Relaxed structures: In0.5Ga0.5P/In0.375Al0.625As0.875P0.125 on GaAs(001)

Each layer is strained to the substrate's lattice, and an alloy is one quasirandom cell.

A superlattice of the two layers (Al15As22Ga12In21P26), relaxed in r2SCAN:
96
Lattice="7.9917 0 0 0 7.9917 0 0 0 34.8055" pbc="T T T"
Ga 4.011 4.007 0.644
Ga 7.968 4.01 0.643
Ga 4.019 7.979 0.66
In 7.969 7.985 0.651
P 1.995 3.995 1.908
P 2.108 0.01 2.019
P 5.986 4.073 1.99
P 5.883 7.904 2.103
In 2.042 2.041 3.499
In 5.957 2.03 3.5
In 2.03 5.961 3.486
Ga 5.951 5.952 3.451
P 7.869 5.99 4.822
P 4.11 5.885 4.945
P 0.004 1.992 4.963
P 4 2.111 5.086
Ga 4.039 4.041 6.429
In 7.954 4.035 6.418
In 7.944 7.944 6.423
In 4.033 7.954 6.424
P 2.104 4.107 7.784
P 5.89 4.001 7.902
P 1.993 7.878 7.899
P 5.988 0.004 8.018
In 2.029 2.031 9.249
Ga 2.034 5.955 9.243
Ga 5.953 2.036 9.269
Ga 5.961 5.964 9.256
P 0.001 5.889 10.506
P 7.882 2.107 10.617
P 3.999 5.988 10.613
P 4.099 1.995 10.725
Ga 4.025 4.029 11.975
Ga 7.951 4.038 11.962
Ga 4.035 7.949 11.986
In 7.957 7.956 11.977
P 1.992 4.003 13.213
P 5.987 4.108 13.336
P 2.108 7.989 13.324
P 5.886 7.874 13.447
In 2.038 2.037 14.793
In 5.959 2.029 14.795
In 2.027 5.959 14.806
Ga 5.953 5.954 14.825
P 7.89 5.987 16.183
P 0.002 1.994 16.258
P 4.088 5.88 16.3
P 4 2.101 16.376
Al 4.021 4.004 17.745
In 7.968 4.008 17.758
In 4.02 7.971 17.755
In 7.964 7.969 17.75
As 2.108 4.006 19.251
As 5.882 3.987 19.313
As 1.995 0 19.367
As 5.994 0.013 19.431
Al 2.028 2.036 20.717
Al 2.027 5.966 20.699
Al 5.96 5.963 20.74
Al 5.96 2.034 20.785
As 0.022 2.109 22.123
As 0.015 5.881 22.059
As 3.968 2 22.231
As 3.976 5.995 22.168
Al 0.053 4.03 23.618
Al 3.949 4.03 23.614
In 0.039 7.96 23.611
Al 3.946 7.96 23.62
P 2.005 4.098 24.977
As 5.995 4.098 24.967
P 2.107 7.894 25.08
As 5.882 7.897 25.081
In 2.041 2.028 26.459
In 5.959 2.036 26.541
Al 2.036 5.966 26.454
Al 5.966 5.96 26.539
As 0.027 5.988 27.856
As 3.977 5.878 27.974
As 0.029 1.992 28.056
As 3.971 2.1 28.174
In 0.019 4.046 29.595
Al 3.983 4.041 29.59
In 0.018 7.93 29.591
In 3.984 7.936 29.589
As 2.112 4.017 31.143
As 5.888 4.023 31.102
As 5.996 7.976 31.22
As 2.001 7.981 31.258
Al 5.967 2.037 32.543
Al 2.032 2.035 32.592
Al 2.03 5.966 32.6
Al 5.964 5.965 32.576
As 7.972 2.104 33.931
As 7.985 5.894 33.927
As 4.025 1.998 34.036
As 4.005 5.996 34.033
